Relaxed structures from a DFT study of P on C's site at the single Shockley stacking fault (3,1) on (0001) in SiC (P63mc); 4H polytype

They can include metastable forms, forms that only their symmetry keeps from distorting, and reference structures, such as a clean host or a free molecule. Many lattices were held, and may come from another functional. Learned potentials proposed many of the starting structures, and made any amorphous part.

A periodic cell with the fault and a point defect at one site (143 C, 1 P and 144 Si atoms, charge +1), relaxed in r2SCAN:
288
Lattice="9.2277 -5.3276 0 0 10.6552 0 -1.538 -0.8879 30.2142" pbc="T T T"
Si 4.614 -2.665 0.005
Si 7.69 -2.664 0.005
Si 0.001 0 0.005
Si 3.076 0 0.005
Si 6.152 0 0.005
Si 1.538 2.663 0.005
Si 4.614 2.663 0.005
Si 7.69 2.663 0.005
Si 0 5.327 0.005
Si 3.076 5.327 0.005
Si 6.152 5.327 0.005
Si 1.538 7.991 0.005
C 4.614 -2.665 1.895
C 7.69 -2.665 1.895
C 0 -0.001 1.895
C 3.076 -0.001 1.895
C 6.152 -0.001 1.895
C 1.538 2.663 1.895
C 4.614 2.663 1.895
C 7.69 2.663 1.895
C 0 5.327 1.895
C 3.076 5.327 1.895
C 6.152 5.327 1.895
C 1.538 7.991 1.895
Si 7.69 -4.441 2.515
Si 3.076 -1.777 2.516
Si 6.152 -1.777 2.515
Si 1.538 0.887 2.516
Si 4.614 0.887 2.516
Si 7.689 0.887 2.515
Si 0 3.551 2.516
Si 3.076 3.551 2.516
Si 6.152 3.551 2.516
Si 1.538 6.215 2.515
Si 4.614 6.214 2.515
Si 0 8.879 2.515
C 7.689 -4.441 4.401
C 3.075 -1.777 4.402
C 6.15 -1.777 4.401
C 1.537 0.886 4.402
C 4.613 0.886 4.402
C 7.688 0.886 4.401
C -0.001 3.55 4.402
C 3.075 3.55 4.402
C 6.151 3.55 4.402
C 1.537 6.214 4.401
C 4.612 6.214 4.401
C -0.001 8.878 4.401
Si 6.15 -3.553 5.026
Si 1.537 -0.89 5.028
Si 4.612 -0.89 5.028
Si 7.688 -0.89 5.027
Si -0.001 1.774 5.028
Si 3.075 1.774 5.028
Si 6.151 1.774 5.028
Si 1.536 4.438 5.028
Si 4.613 4.438 5.028
Si 7.689 4.438 5.027
Si -0.001 7.102 5.026
Si 3.074 7.102 5.027
C 6.15 -3.553 6.92
C 1.536 -0.89 6.922
C 4.612 -0.89 6.922
C 7.687 -0.889 6.921
C -0.002 1.775 6.922
C 3.074 1.774 6.922
C 6.15 1.775 6.922
C 1.536 4.438 6.922
C 4.612 4.438 6.922
C 7.688 4.438 6.921
C -0.002 7.102 6.92
C 3.074 7.101 6.921
Si 7.687 -4.441 7.537
Si 3.074 -1.779 7.538
Si 6.15 -1.779 7.537
Si 1.536 0.886 7.538
Si 4.613 0.886 7.538
Si 7.689 0.887 7.537
Si -0.003 3.551 7.538
Si 3.074 3.551 7.538
Si 6.151 3.551 7.538
Si 1.535 6.215 7.537
Si 4.613 6.215 7.537
Si -0.002 8.877 7.537
C 7.686 -4.44 9.428
C 3.075 -1.779 9.429
C 6.152 -1.78 9.428
C 1.535 0.886 9.429
C 4.614 0.886 9.429
C 7.691 0.887 9.428
C -0.003 3.551 9.429
C 3.075 3.553 9.429
C 6.152 3.551 9.429
C 1.535 6.216 9.428
C 4.615 6.216 9.428
C -0.002 8.876 9.428
Si -0.007 -0.004 10.045
Si 3.075 -0.003 10.047
Si 6.157 -0.005 10.045
Si 1.535 2.664 10.047
Si 4.615 2.664 10.047
Si 3.075 5.334 10.045
Si 4.614 -2.664 10.054
Si 7.689 -2.666 10.054
Si 7.689 2.662 10.054
Si 0 5.327 10.054
Si 6.15 5.327 10.054
Si 1.536 7.991 10.054
C -0.013 -0.008 11.939
C 3.077 -0.002 11.946
C 6.166 -0.008 11.939
C 1.537 2.665 11.946
C 4.616 2.664 11.946
C 3.077 5.343 11.939
C 4.616 -2.662 11.955
C 7.692 -2.667 11.955
C 7.689 2.661 11.955
C 0.003 5.327 11.955
C 6.15 5.327 11.955
C 1.537 7.994 11.955
Si 1.519 0.877 12.532
Si 4.634 0.877 12.532
Si 3.077 3.574 12.532
Si 7.687 -4.442 12.57
Si 3.077 -1.777 12.57
Si 6.156 -1.778 12.57
Si 7.694 0.886 12.57
Si 0 3.552 12.57
Si 6.154 3.552 12.57
Si 1.539 6.219 12.57
Si 4.615 6.219 12.57
Si -0.003 8.877 12.57
C 1.512 0.872 14.424
C 4.643 0.872 14.424
C 3.078 3.584 14.424
C 7.69 -4.441 14.468
C 3.078 -1.778 14.47
C 6.156 -1.776 14.468
C 7.693 0.887 14.468
C 0 3.554 14.47
C 6.156 3.554 14.47
C 1.541 6.218 14.468
C 4.615 6.218 14.468
C 0 8.879 14.468
Si 3.078 1.776 14.828
Si 6.154 -3.551 15.09
Si 1.539 -0.899 15.086
Si 4.616 -0.899 15.086
Si 7.689 -0.886 15.096
Si -0.009 1.782 15.086
Si 6.164 1.782 15.086
Si 1.53 4.447 15.086
Si 4.625 4.447 15.086
Si 7.695 4.442 15.096
Si 0.002 7.104 15.09
Si 3.078 7.1 15.096
C 6.154 -3.551 16.982
C 1.516 -0.93 16.989
C 4.64 -0.929 16.989
C 7.686 -0.884 16.992
C -0.047 1.776 16.989
P 3.078 1.777 16.973
C 6.203 1.777 16.989
C 7.698 4.444 16.993
C 1.516 4.483 16.989
C 4.641 4.483 16.989
C 0.002 7.104 16.982
C 3.078 7.097 16.992
Si 4.628 -2.696 17.627
Si 7.657 -2.657 17.627
Si -0.001 -0.001 17.638
Si 6.157 -0.001 17.638
Si 7.727 2.671 17.627
Si 3.078 5.332 17.638
Si -0.021 5.355 17.627
Si 6.177 5.355 17.628
Si 1.528 7.959 17.627
Si 3.078 -0.235 17.709
Si 1.335 2.783 17.709
Si 4.82 2.782 17.709
C 4.618 -2.669 19.521
C 7.686 -2.661 19.521
C 0.006 0.003 19.528
C 6.151 0.003 19.528
C 7.698 2.666 19.522
C -0.002 5.333 19.521
C 3.078 5.325 19.528
C 6.159 5.333 19.522
C 1.539 7.986 19.521
C 3.078 -0.03 19.559
C 1.513 2.68 19.559
C 4.643 2.68 19.559
Si 6.154 -3.551 20.164
Si 1.527 -0.901 20.181
Si 4.629 -0.901 20.18
Si 7.691 -0.887 20.162
Si -0.016 1.773 20.181
Si 3.078 1.777 20.15
Si 6.172 1.773 20.181
Si 7.693 4.441 20.162
Si 1.534 4.458 20.18
Si 4.622 4.459 20.181
Si 0.002 7.104 20.164
Si 3.078 7.103 20.162
C 6.153 -3.552 22.05
C 7.693 -0.889 22.049
C 3.077 1.776 22.038
C 7.69 4.439 22.049
C 0.002 7.104 22.05
C 3.077 7.105 22.049
C 1.534 -0.891 22.058
C 4.62 -0.891 22.058
C -0.004 1.773 22.058
C 6.158 1.773 22.059
C 1.539 4.446 22.058
C 4.616 4.446 22.059
Si 4.616 -2.666 22.684
Si 7.689 -2.663 22.684
Si -0.003 -0.002 22.687
Si 3.077 -0.001 22.678
Si 6.157 -0.002 22.687
Si 1.538 2.665 22.678
Si 4.617 2.665 22.678
Si 7.694 2.665 22.684
Si 0 5.33 22.684
Si 3.077 5.333 22.687
Si 6.155 5.33 22.684
Si 1.539 7.989 22.684
C 4.615 -2.665 24.562
C 7.69 -2.664 24.562
C 0 -0.001 24.563
C 3.077 0.001 24.557
C 6.154 -0.001 24.563
C 1.54 2.663 24.557
C 4.614 2.663 24.557
C 7.692 2.664 24.562
C 0 5.328 24.562
C 3.077 5.329 24.563
C 6.154 5.328 24.562
C 1.539 7.99 24.562
Si 7.691 -4.439 25.197
Si 3.077 -1.776 25.194
Si 6.153 -1.776 25.197
Si 1.539 0.888 25.194
Si 4.615 0.888 25.194
Si 7.691 0.888 25.197
Si 0.001 3.552 25.194
Si 3.077 3.552 25.194
Si 6.153 3.552 25.194
Si 1.539 6.215 25.197
Si 4.615 6.215 25.197
Si 0.001 8.879 25.197
C 7.69 -4.44 27.083
C 3.077 -1.776 27.081
C 6.152 -1.776 27.083
C 1.539 0.888 27.081
C 4.614 0.888 27.081
C 7.69 0.888 27.083
C 0.001 3.551 27.081
C 3.077 3.551 27.081
C 6.152 3.551 27.081
C 1.539 6.215 27.083
C 4.615 6.215 27.083
C 0.001 8.879 27.083
Si 4.614 -2.664 27.707
Si 7.691 -2.664 27.707
Si 0.001 0 27.707
Si 3.077 0 27.706
Si 6.152 0 27.707
Si 1.539 2.663 27.706
Si 4.614 2.663 27.707
Si 7.69 2.664 27.707
Si 0.001 5.327 27.707
Si 3.077 5.327 27.707
Si 6.152 5.327 27.707
Si 1.539 7.991 27.707
C 4.614 -2.664 29.589
C 7.69 -2.664 29.589
C 0.001 0 29.589
C 3.076 0 29.589
C 6.152 0 29.589
C 1.539 2.663 29.589
C 4.614 2.663 29.589
C 7.69 2.663 29.589
C 0 5.327 29.589
C 3.076 5.327 29.589
C 6.152 5.327 29.589
C 1.539 7.991 29.589

A periodic cell with the fault and a point defect at one site (143 C, 1 P and 144 Si atoms, charge +1), relaxed in r2SCAN:
288
Lattice="9.2277 -5.3276 0 0 10.6552 0 -1.538 -0.8879 30.2142" pbc="T T T"
Si 4.614 -2.664 -0.001
Si 7.69 -2.664 -0.001
Si 0.001 0 -0.001
Si 3.077 0 -0.001
Si 6.152 0 -0.001
Si 1.539 2.664 -0.001
Si 4.614 2.664 -0.001
Si 7.69 2.664 -0.001
Si 0.001 5.327 -0.001
Si 3.076 5.327 -0.001
Si 6.153 5.327 -0.001
Si 1.539 7.991 -0.001
C 4.614 -2.665 1.892
C 7.69 -2.665 1.892
C 0 -0.001 1.892
C 3.076 -0.001 1.892
C 6.152 -0.001 1.892
C 1.538 2.663 1.892
C 4.614 2.663 1.892
C 7.69 2.663 1.891
C 0 5.327 1.891
C 3.076 5.327 1.892
C 6.152 5.327 1.891
C 1.538 7.99 1.892
Si 7.689 -4.44 2.51
Si 3.075 -1.777 2.51
Si 6.151 -1.777 2.509
Si 1.538 0.887 2.51
Si 4.614 0.887 2.51
Si 7.689 0.887 2.509
Si 0 3.551 2.51
Si 3.076 3.551 2.51
Si 6.152 3.551 2.509
Si 1.538 6.214 2.509
Si 4.614 6.215 2.509
Si 0 8.878 2.51
C 7.688 -4.441 4.399
C 3.074 -1.778 4.399
C 6.15 -1.777 4.397
C 1.536 0.886 4.399
C 4.613 0.887 4.399
C 7.688 0.886 4.397
C -0.002 3.55 4.399
C 3.075 3.55 4.399
C 6.151 3.55 4.397
C 1.536 6.213 4.397
C 4.612 6.214 4.397
C -0.002 8.877 4.399
Si 6.149 -3.553 5.022
Si 1.536 -0.89 5.022
Si 4.612 -0.89 5.022
Si 7.686 -0.889 5.022
Si -0.002 1.774 5.022
Si 3.074 1.774 5.022
Si 6.151 1.775 5.021
Si 1.536 4.438 5.022
Si 4.614 4.439 5.022
Si 7.688 4.438 5.022
Si -0.002 7.1 5.021
Si 3.074 7.1 5.022
C 6.147 -3.552 6.918
C 1.536 -0.891 6.92
C 4.612 -0.89 6.919
C 7.685 -0.888 6.918
C -0.003 1.775 6.92
C 3.075 1.775 6.92
C 6.153 1.776 6.917
C 1.536 4.438 6.919
C 4.615 4.439 6.918
C 7.688 4.438 6.919
C -0.002 7.098 6.917
C 3.074 7.098 6.918
Si 7.684 -4.44 7.529
Si 3.075 -1.782 7.529
Si 6.149 -1.777 7.536
Si 1.536 0.886 7.532
Si 4.617 0.888 7.529
Si 7.688 0.886 7.536
Si -0.006 3.553 7.529
Si 3.078 3.553 7.529
Si 6.151 3.551 7.536
Si 1.536 6.212 7.536
Si 4.612 6.214 7.536
Si -0.002 8.873 7.529
C 7.68 -4.438 9.42
C 3.077 -1.787 9.42
C 6.15 -1.777 9.431
C 1.537 0.887 9.434
C 4.622 0.89 9.42
C 7.689 0.887 9.431
C -0.008 3.557 9.42
C 3.082 3.557 9.42
C 6.151 3.551 9.431
C 1.537 6.214 9.431
C 4.613 6.214 9.431
C -0.003 8.869 9.42
Si -0.023 -0.014 10.019
Si 3.097 -0.014 10.019
Si 1.537 2.688 10.019
Si 4.615 -2.668 10.055
Si 7.688 -2.664 10.051
Si 6.154 -0.002 10.055
Si 4.614 2.663 10.051
Si 7.687 2.66 10.055
Si -0.002 5.33 10.055
Si 3.076 5.33 10.055
Si 6.148 5.326 10.055
Si 1.537 7.989 10.051
C -0.029 -0.018 11.915
C 3.105 -0.017 11.915
C 1.538 2.697 11.915
C 4.615 -2.666 11.957
C 7.688 -2.664 11.956
C 6.154 -0.001 11.957
C 4.616 2.664 11.956
C 7.689 2.661 11.957
C -0.001 5.329 11.957
C 3.077 5.329 11.957
C 6.15 5.327 11.957
C 1.538 7.989 11.956
Si 1.538 0.887 12.304
Si 7.679 -4.435 12.573
Si 3.076 -1.788 12.574
Si 6.149 -1.775 12.581
Si 4.625 0.893 12.573
Si 7.69 0.887 12.579
Si -0.01 3.557 12.573
Si 3.086 3.558 12.573
Si 6.155 3.553 12.581
Si 1.538 6.211 12.581
Si 4.614 6.215 12.579
Si 0 8.867 12.573
C 7.642 -4.439 14.476
C 3.1 -1.819 14.476
C 6.147 -1.773 14.476
P 1.539 0.888 14.457
C 4.664 0.889 14.475
C 7.691 0.888 14.472
C -0.025 3.593 14.476
C 3.102 3.594 14.476
C 6.159 3.555 14.475
C 1.539 6.209 14.476
C 4.615 6.216 14.472
C -0.023 8.836 14.476
Si 6.119 -3.543 15.11
Si 4.619 -0.89 15.116
Si 7.667 -0.862 15.11
Si 6.188 1.784 15.11
Si 1.539 4.444 15.116
Si 7.687 4.437 15.116
Si 4.64 4.465 15.11
Si -0.009 7.069 15.11
Si 3.087 7.07 15.11
Si 1.539 -1.122 15.191
Si -0.202 1.893 15.191
Si 3.28 1.893 15.191
C 6.148 -3.547 16.999
C 1.539 -0.917 17.038
C 4.615 -0.887 16.998
C 7.685 -0.885 16.999
C -0.024 1.79 17.037
C 3.102 1.791 17.037
C 6.159 1.781 16.999
C 1.54 4.439 16.998
C 4.622 4.443 16.999
C 7.692 4.44 16.998
C 0.003 7.097 16.999
C 3.077 7.097 16.999
Si 4.61 -2.665 17.639
Si -0.007 -0.005 17.643
Si 3.086 -0.004 17.643
Si 6.152 0.006 17.639
Si 1.539 2.674 17.643
Si 7.697 2.663 17.639
Si -0.003 5.324 17.639
Si 3.082 5.324 17.639
Si 6.155 5.333 17.639
Si 7.667 -2.649 17.666
Si 4.64 2.678 17.666
Si 1.54 7.964 17.666
C 4.613 -2.663 19.526
C 7.683 -2.658 19.54
C 0.003 0.001 19.525
C 3.078 0.001 19.526
C 6.152 0.004 19.526
C 1.54 2.664 19.525
C 4.624 2.67 19.54
C 7.695 2.665 19.526
C 0 5.325 19.526
C 3.079 5.325 19.526
C 6.156 5.331 19.526
C 1.54 7.982 19.54
Si 6.149 -3.55 20.167
Si 1.54 -0.889 20.162
Si 4.616 -0.887 20.162
Si 7.689 -0.884 20.167
Si 0 1.777 20.162
Si 3.08 1.778 20.162
Si 6.159 1.777 20.167
Si 1.54 4.44 20.162
Si 4.619 4.444 20.167
Si 7.692 4.441 20.162
Si 0 7.1 20.167
Si 3.08 7.1 20.167
C 1.54 -0.888 22.047
C 4.615 -0.888 22.048
C 0.001 1.776 22.047
C 3.078 1.776 22.047
C 1.539 4.44 22.048
C 7.691 4.44 22.048
C 6.152 -3.552 22.051
C 7.691 -0.886 22.05
C 6.155 1.776 22.05
C 4.616 4.441 22.05
C 0 7.102 22.05
C 3.078 7.102 22.051
Si 4.615 -2.664 22.678
Si 7.691 -2.663 22.676
Si 0.002 0 22.675
Si 3.077 0 22.675
Si 6.153 0.001 22.678
Si 1.539 2.664 22.676
Si 4.616 2.664 22.676
Si 7.692 2.664 22.678
Si 0.001 5.327 22.678
Si 3.078 5.327 22.678
Si 6.153 5.328 22.678
Si 1.539 7.991 22.676
C 4.615 -2.664 24.558
C 7.691 -2.664 24.557
C 0.001 0 24.556
C 3.077 0 24.556
C 6.153 0 24.558
C 1.539 2.664 24.556
C 4.615 2.664 24.557
C 7.691 2.664 24.558
C 0.001 5.328 24.558
C 3.077 5.328 24.558
C 6.153 5.328 24.558
C 1.539 7.992 24.557
Si 7.691 -4.44 25.189
Si 3.077 -1.776 25.189
Si 6.153 -1.776 25.19
Si 1.539 0.888 25.188
Si 4.615 0.888 25.189
Si 7.691 0.888 25.189
Si 0.001 3.552 25.189
Si 3.077 3.552 25.189
Si 6.153 3.552 25.189
Si 1.539 6.216 25.19
Si 4.615 6.216 25.19
Si 0.001 8.88 25.189
C 7.691 -4.44 27.078
C 3.077 -1.776 27.078
C 6.153 -1.776 27.078
C 1.539 0.888 27.078
C 4.615 0.888 27.078
C 7.691 0.888 27.078
C 0.001 3.552 27.078
C 3.077 3.552 27.078
C 6.153 3.552 27.078
C 1.539 6.216 27.078
C 4.615 6.216 27.078
C 0.001 8.88 27.078
Si 4.615 -2.664 27.701
Si 7.691 -2.664 27.701
Si 0.001 0 27.701
Si 3.077 0 27.701
Si 6.153 0 27.701
Si 1.539 2.664 27.701
Si 4.615 2.664 27.701
Si 7.691 2.664 27.701
Si 0.001 5.328 27.701
Si 3.077 5.328 27.701
Si 6.153 5.328 27.701
Si 1.539 7.992 27.701
C 4.615 -2.664 29.586
C 7.691 -2.664 29.585
C 0.001 0 29.586
C 3.076 0 29.585
C 6.153 0 29.586
C 1.539 2.664 29.585
C 4.615 2.664 29.585
C 7.691 2.664 29.586
C 0.001 5.327 29.586
C 3.077 5.327 29.586
C 6.153 5.327 29.586
C 1.539 7.991 29.585

A periodic cell with the fault and a point defect at one site (143 C, 1 P and 144 Si atoms, charge +1), relaxed in r2SCAN:
288
Lattice="9.2277 -5.3276 0 0 10.6552 0 -1.538 -0.8879 30.2142" pbc="T T T"
Si 4.613 -2.665 0.011
Si 7.689 -2.665 0.011
Si 0 -0.001 0.01
Si 3.076 -0.001 0.01
Si 6.151 -0.001 0.011
Si 1.538 2.663 0.01
Si 4.614 2.663 0.011
Si 7.69 2.663 0.011
Si 0 5.326 0.011
Si 3.076 5.326 0.011
Si 6.152 5.327 0.011
Si 1.538 7.99 0.011
C 4.614 -2.665 1.899
C 7.69 -2.665 1.899
C 0 -0.001 1.898
C 3.076 -0.001 1.898
C 6.152 -0.001 1.899
C 1.538 2.663 1.898
C 4.614 2.663 1.899
C 7.69 2.663 1.899
C 0 5.327 1.899
C 3.076 5.326 1.899
C 6.152 5.327 1.899
C 1.538 7.991 1.899
Si 7.69 -4.441 2.522
Si 3.076 -1.777 2.522
Si 6.152 -1.777 2.521
Si 1.538 0.887 2.521
Si 4.614 0.887 2.522
Si 7.69 0.887 2.522
Si 0 3.551 2.522
Si 3.076 3.551 2.522
Si 6.152 3.551 2.522
Si 1.538 6.214 2.522
Si 4.614 6.215 2.522
Si 0 8.879 2.522
C 7.69 -4.441 4.406
C 3.076 -1.777 4.405
C 6.152 -1.777 4.405
C 1.538 0.887 4.406
C 4.614 0.887 4.406
C 7.69 0.887 4.406
C 0 3.551 4.406
C 3.076 3.551 4.406
C 6.151 3.551 4.406
C 1.538 6.215 4.405
C 4.614 6.214 4.406
C 0 8.878 4.406
Si 6.152 -3.553 5.033
Si 1.538 -0.889 5.034
Si 4.614 -0.889 5.033
Si 7.69 -0.889 5.033
Si 0 1.775 5.034
Si 3.076 1.775 5.033
Si 6.151 1.775 5.033
Si 1.538 4.439 5.033
Si 4.613 4.438 5.033
Si 7.689 4.438 5.033
Si 0 7.102 5.033
Si 3.076 7.102 5.033
C 6.151 -3.553 6.925
C 1.538 -0.889 6.926
C 4.614 -0.889 6.925
C 7.689 -0.889 6.925
C 0 1.775 6.926
C 3.076 1.775 6.925
C 6.151 1.774 6.925
C 1.538 4.439 6.925
C 4.613 4.438 6.925
C 7.689 4.438 6.926
C 0 7.102 6.926
C 3.076 7.102 6.925
Si 7.689 -4.441 7.544
Si 3.076 -1.777 7.544
Si 6.152 -1.777 7.544
Si 1.538 0.887 7.544
Si 4.614 0.886 7.544
Si 7.689 0.887 7.544
Si 0 3.551 7.544
Si 3.075 3.551 7.544
Si 6.151 3.55 7.544
Si 1.538 6.214 7.544
Si 4.613 6.214 7.544
Si 0 8.878 7.544
C 7.69 -4.44 9.432
C 3.078 -1.778 9.432
C 6.153 -1.776 9.432
C 1.539 0.887 9.433
C 4.615 0.886 9.432
C 7.69 0.887 9.432
C 0 3.552 9.432
C 3.076 3.551 9.432
C 6.151 3.55 9.433
C 1.539 6.214 9.432
C 4.614 6.214 9.432
C 0.001 8.878 9.432
Si 4.617 -2.666 10.056
Si 7.69 -2.664 10.055
Si 0.001 -0.001 10.055
Si 3.077 -0.001 10.055
Si 6.152 -0.001 10.058
Si 1.539 2.664 10.056
Si 4.612 2.662 10.056
Si 7.69 2.662 10.055
Si 0.001 5.329 10.056
Si 3.077 5.327 10.058
Si 6.152 5.326 10.056
Si 1.539 7.99 10.055
C 4.621 -2.667 11.951
C 7.692 -2.662 11.951
C 0.002 0 11.951
C 3.079 -0.002 11.951
C 6.154 0 11.957
C 1.539 2.665 11.951
C 4.611 2.661 11.951
C 7.689 2.663 11.951
C 0.002 5.333 11.951
C 3.078 5.327 11.957
C 6.152 5.325 11.952
C 1.542 7.991 11.951
Si 7.69 -4.439 12.562
Si 3.084 -1.78 12.561
Si 6.155 -1.777 12.572
Si 1.541 0.889 12.562
Si 4.614 0.886 12.572
Si 7.691 0.889 12.572
Si 6.147 3.548 12.561
Si 0.002 3.559 12.561
Si 3.076 3.551 12.572
Si 1.54 6.217 12.572
Si 4.617 6.214 12.572
Si 0.002 8.877 12.562
C 3.092 -1.783 14.45
C 6.141 3.544 14.45
C 0.002 3.567 14.45
C 7.691 -4.439 14.456
C 6.158 -1.777 14.468
C 1.541 0.889 14.456
C 4.613 0.886 14.468
C 7.691 0.892 14.468
C 3.075 3.551 14.468
C 1.542 6.22 14.468
C 4.619 6.213 14.468
C 0.002 8.878 14.456
Si 1.559 -0.899 15.045
Si 0.002 1.798 15.045
Si 7.673 4.429 15.045
Si 6.156 -3.552 15.087
Si 4.62 -0.891 15.084
Si 7.693 -0.883 15.084
Si 3.077 1.775 15.086
Si 6.15 1.774 15.084
Si 1.54 4.445 15.084
Si 4.612 4.437 15.084
Si 0.003 7.105 15.087
Si 3.083 7.102 15.084
C 1.566 -0.903 16.933
C 0.002 1.806 16.933
C 7.665 4.424 16.933
C 6.158 -3.554 16.989
C 4.619 -0.892 16.981
C 7.694 -0.883 16.981
C 3.074 1.774 16.989
C 6.148 1.775 16.981
C 1.538 4.445 16.981
C 4.612 4.435 16.981
C 0.002 7.108 16.989
C 3.083 7.103 16.981
Si 0.002 0 17.347
Si 4.619 -2.666 17.615
Si 7.69 -2.654 17.604
Si 3.087 -0.004 17.604
Si 6.154 0 17.607
Si 1.541 2.673 17.604
Si 4.612 2.662 17.615
Si 7.684 2.658 17.604
Si 0.002 5.331 17.615
Si 3.078 5.328 17.608
Si 6.144 5.324 17.604
Si 1.548 7.986 17.604
C 4.623 -2.669 19.516
C 7.67 -2.62 19.512
P 0.001 -0.001 19.502
C 3.125 -0.005 19.512
C 6.153 0 19.505
C 7.662 2.624 19.512
C 1.559 2.708 19.513
C 4.607 2.659 19.516
C 0.001 5.337 19.516
C 3.077 5.327 19.505
C 6.104 5.323 19.512
C 1.567 7.952 19.512
Si 7.679 -0.854 20.15
Si 6.128 1.748 20.15
Si 4.579 4.431 20.15
Si 3.101 7.076 20.15
Si 6.153 -3.552 20.158
Si 1.744 -1.007 20.235
Si 4.651 -0.896 20.15
Si 3.076 1.775 20.158
Si 0.001 2.012 20.235
Si 7.485 4.321 20.235
Si 1.55 4.475 20.15
Si 0.001 7.103 20.158
C 6.156 -3.555 22.049
C 4.62 -0.891 22.044
C 7.688 -0.882 22.044
C 3.071 1.773 22.049
C 6.147 1.77 22.044
C 1.539 4.446 22.044
C 4.607 4.437 22.044
C 0 7.108 22.049
C 3.081 7.098 22.044
C 1.565 -0.904 22.084
C 0 1.806 22.084
C 7.663 4.423 22.084
Si 4.615 -2.666 22.679
Si 7.677 -2.65 22.698
Si 0 -0.001 22.671
Si 3.095 0.003 22.698
Si 6.152 -0.001 22.683
Si 7.683 2.645 22.698
Si 1.55 2.678 22.698
Si 4.612 2.662 22.679
Si 0 5.329 22.679
Si 3.076 5.327 22.683
Si 6.133 5.33 22.698
Si 1.544 7.972 22.698
C 4.613 -2.665 24.56
C 7.685 -2.661 24.57
C -0.001 -0.001 24.551
C 3.081 0.001 24.57
C 6.151 -0.001 24.563
C 1.541 2.667 24.57
C 4.613 2.663 24.56
C 7.688 2.657 24.57
C -0.001 5.327 24.56
C 3.075 5.327 24.563
C 6.145 5.328 24.57
C 1.539 7.985 24.57
Si 7.687 -4.44 25.197
Si 3.077 -1.778 25.201
Si 6.147 -1.775 25.203
Si 1.539 0.888 25.197
Si 4.617 0.889 25.203
Si 7.689 0.883 25.203
Si 6.149 3.55 25.201
Si -0.001 3.553 25.201
Si 3.079 3.553 25.203
Si 1.537 6.21 25.203
Si 4.61 6.217 25.203
Si -0.001 8.877 25.197
C 7.69 -4.441 27.082
C 3.076 -1.777 27.085
C 6.15 -1.776 27.087
C 1.537 0.887 27.082
C 4.615 0.888 27.087
C 7.69 0.885 27.087
C 0 3.551 27.085
C 3.077 3.551 27.087
C 6.151 3.551 27.085
C 1.537 6.213 27.087
C 4.612 6.216 27.087
C 0 8.879 27.082
Si 4.613 -2.664 27.714
Si 7.689 -2.665 27.712
Si 0 -0.001 27.711
Si 3.076 0 27.712
Si 6.152 -0.001 27.714
Si 1.538 2.663 27.712
Si 4.614 2.663 27.715
Si 7.69 2.663 27.712
Si 0 5.326 27.714
Si 3.076 5.327 27.715
Si 6.151 5.327 27.712
Si 1.537 7.99 27.712
C 4.613 -2.664 29.594
C 7.689 -2.665 29.592
C 0 -0.001 29.591
C 3.076 -0.001 29.592
C 6.152 -0.001 29.594
C 1.538 2.663 29.592
C 4.614 2.663 29.594
C 7.69 2.663 29.592
C 0 5.326 29.594
C 3.076 5.327 29.594
C 6.152 5.327 29.592
C 1.537 7.99 29.592
